Relaxed crystal structures

FeCo2H2 (P63/mmc), relaxed in PBE:
{"group": "P6_3/mmc", "cell": {"a": 2.605, "c": 12.524}, "sites": [["H", "4e", 0, 0, 0.1593], ["Co", "4f", "1/3", "2/3", 0.5787], ["Fe", "2c", "1/3", "2/3", 0.25]]}
